Relaxed crystal structures

LaYMo2N6 (P42/mnm), relaxed in r2SCAN:
{"group": "P4_2/mnm", "cell": {"a": 5.5, "c": 8.073}, "sites": [["La", "2a", 0, 0, 0], ["Y", "2b", 0, 0, 0.5], ["Mo", "4d", 0, 0.5, 0.25], ["N", "4c", 0, 0.5, 0], ["N", "8j", 0.1902, 0.1902, 0.2594]]}

LaYMo2N6 (C2/c), relaxed in r2SCAN:
{"group": "C2/c", "cell": {"a": 10.707, "b": 9.757, "c": 6.116, "beta": 107.28}, "sites": [["La", "4e", 0, 0.3142, 0.25], ["Y", "4e", 0, 0.9131, 0.25], ["Mo", "8f", 0.2883, 0.092, 0.2339], ["N", "8f", 0.1094, 0.1042, 0.142], ["N", "8f", 0.3607, 0.2511, 0.3356], ["N", "8f", 0.3558, 0.0211, 0.9962]]}

LaYMo2N6 (Pc), relaxed in r2SCAN:
{"group": "Pc", "cell": {"a": 8.033, "b": 5.58, "c": 5.665, "beta": 89.38}, "sites": [["La", "2a", 0.25, 0.7465, 0.04], ["Y", "2a", 0.7492, 0.7675, 0.9637], ["Mo", "2a", 0.0068, 0.2468, 0.0367], ["Mo", "2a", 0.5164, 0.2608, 0.0262], ["N", "2a", 0.2297, 0.8178, 0.4856], ["N", "2a", 0.7345, 0.6551, 0.5067], ["N", "2a", 0.0191, 0.46, 0.2819], ["N", "2a", 0.4484, 0.4656, 0.2709], ["N", "2a", 0.9362, 0.0319, 0.6948], ["N", "2a", 0.536, 0.0305, 0.6915]]}

LaYMo2N6 (P21/m), relaxed in r2SCAN:
{"group": "P2_1/m", "cell": {"a": 14.725, "b": 3.755, "c": 5.606, "beta": 91.86}, "sites": [["La", "2e", 0.1776, 0.75, 0.6408], ["Y", "2e", 0.6673, 0.75, 0.8935], ["Mo", "2e", 0.0848, 0.25, 0.0867], ["Mo", "2e", 0.5887, 0.25, 0.4461], ["N", "2e", 0.1133, 0.25, 0.3931], ["N", "2e", 0.1939, 0.25, 0.9214], ["N", "2e", 0.943, 0.25, 1.0303], ["N", "2e", 0.6328, 0.25, 0.1529], ["N", "2e", 0.6902, 0.25, 0.6449], ["N", "2e", 0.444, 0.25, 0.4472]]}

LaYMo2N6 (P1), relaxed in r2SCAN:
{"group": "P1", "cell": {"a": 7.587, "b": 7.579, "c": 10.7, "alpha": 109.58, "beta": 109.15, "gamma": 62.44}, "sites": [["Y", "1a", 0, 0.5, 0], ["Y", "1a", 0.5853, -0.1139, 0.4896], ["Y", "1a", 0.3075, 0.7908, -0.0027], ["La", "1a", 0.7082, 0.0765, 0.0041], ["La", "1a", 0.1738, 0.6152, 0.5108], ["La", "1a", 0.8805, 0.2489, 0.4933], ["Mo", "1a", 0.2101, 0.7568, 0.2569], ["Mo", "1a", 0.6984, 0.507, 0.2349], ["Mo", "1a", 0.4371, 0.2489, 0.2503], ["Mo", "1a", 0.8454, 0.0938, 0.7471], ["Mo", "1a", 0.3486, 0.3678, 0.7636], ["Mo", "1a", 0.6259, 0.5921, 0.7465], ["N", "1a", 0.6782, 0.2724, 0.2482], ["N", "1a", 0.455, 0.7474, 0.2388], ["N", "1a", 0.2035, 0.5072, 0.249], ["N", "1a", 0.3775, 0.6059, 0.7666], ["N", "1a", 0.5857, 0.1143, 0.7425], ["N", "1a", 0.8563, 0.343, 0.7547], ["N", "1a", 0.1545, -0.0772, 0.415], ["N", "1a", 1.0357, 0.8266, 0.1017], ["N", "1a", 0.7874, 0.4372, 0.0832], ["N", "1a", 0.4878, 0.1812, 0.4074], ["N", "1a", 0.8566, 0.5713, 0.3944], ["N", "1a", 0.4091, 0.061, 0.1006], ["N", "1a", 0.8978, 0.9346, 0.5836], ["N", "1a", 0.0104, -0.0066, 0.89], ["N", "1a", 0.2913, 0.4244, 0.9275], ["N", "1a", 0.575, 0.6493, 0.5849], ["N", "1a", 0.1479, 0.3656, 0.6216], ["N", "1a", 0.7117, 0.749, 0.896]]}

LaYMo2N6 (Pbca), relaxed in r2SCAN:
{"group": "Pbca", "cell": {"a": 20.488, "b": 9.809, "c": 6.157}, "sites": [["Y", "8c", 0.3741, 0.662, 0.8742], ["La", "8c", 0.3809, 0.4413, 0.3791], ["Mo", "8c", 0.2683, 0.3416, 0.0191], ["Mo", "8c", 0.4807, 0.3406, 0.7949], ["N", "8c", 0.1786, 0.3558, 0.0364], ["N", "8c", 0.3072, 0.5012, 0.0432], ["N", "8c", 0.3016, 0.2497, 0.7623], ["N", "8c", 0.5697, 0.3497, 0.7926], ["N", "8c", 0.4467, 0.5009, 0.7281], ["N", "8c", 0.4469, 0.2299, 0.5667]]}

LaYMo2N6 (P1), relaxed in r2SCAN:
{"group": "P1", "cell": {"a": 8.396, "b": 8.066, "c": 7.592, "alpha": 89.78, "beta": 97.85, "gamma": 103.77}, "sites": [["Y", "1a", 0.1985, 0.4228, 0.7608], ["Y", "1a", 0.749, 0.5755, 0.2364], ["Y", "1a", 0.1476, 0.9099, 0.7423], ["La", "1a", 0.8025, 0.0861, 0.2579], ["La", "1a", 0.454, 0.2424, 0.4834], ["La", "1a", 0.4932, 0.756, 0.5198], ["Mo", "1a", 0.1495, 0.4027, 0.2692], ["Mo", "1a", 0.8059, 0.6007, 0.729], ["Mo", "1a", 0.1449, 0.9384, 0.2622], ["Mo", "1a", 0.809, 0.0609, 0.7361], ["Mo", "1a", 0.3687, 0.7302, 0.0436], ["Mo", "1a", 0.5798, 0.2749, 0.9515], ["N", "1a", 0.3859, 0.2267, 0.7932], ["N", "1a", 0.5608, 0.7739, 0.2056], ["N", "1a", 0.3894, 0.7269, 0.8131], ["N", "1a", 0.5607, 0.2763, 0.1834], ["N", "1a", 0.2856, 0.4742, 0.4787], ["N", "1a", 0.6689, 0.5257, 0.5216], ["N", "1a", 0.2724, 0.9239, 0.4749], ["N", "1a", 0.67, 0.073, 0.5331], ["N", "1a", 0.0165, 0.6056, 0.7151], ["N", "1a", 0.9429, 0.4077, 0.2842], ["N", "1a", 0.0204, 0.1543, 0.7096], ["N", "1a", 0.9348, 0.8364, 0.2757], ["N", "1a", 0.2365, 0.5088, 0.0647], ["N", "1a", 0.7138, 0.4951, 0.9312], ["N", "1a", 0.2236, 0.8795, 0.0517], ["N", "1a", 0.7281, 0.1312, 0.938], ["N", "1a", 0.1376, 0.1681, 0.2531], ["N", "1a", 0.809, 0.8311, 0.7493]]}

LaYMo2N6 (C2/c), relaxed in r2SCAN:
{"group": "C2/c", "cell": {"a": 11.233, "b": 9.684, "c": 6.473, "beta": 112.78}, "sites": [["Y", "4e", 0, 0.2992, 0.25], ["La", "4e", 0, 0.9046, 0.25], ["Mo", "8f", 0.2907, 0.0881, 0.2858], ["N", "8f", 0.1157, 0.1176, 0.1666], ["N", "8f", 0.3716, 0.2472, 0.3634], ["N", "8f", 0.3484, -0.0047, 1.0717]]}

LaYMo2N6 (Pbcn), relaxed in r2SCAN:
{"group": "Pbcn", "cell": {"a": 10.424, "b": 9.726, "c": 6.107}, "sites": [["Y", "4c", 0, 0.0902, 0.75], ["La", "4c", 0, 0.3122, 0.25], ["Mo", "8d", 0.2845, 0.0915, 0.1246], ["N", "8d", 0.1091, 0.1038, 0.0913], ["N", "8d", 0.3596, 0.2523, 0.0864], ["N", "8d", 0.3542, 1.0098, 0.392]]}
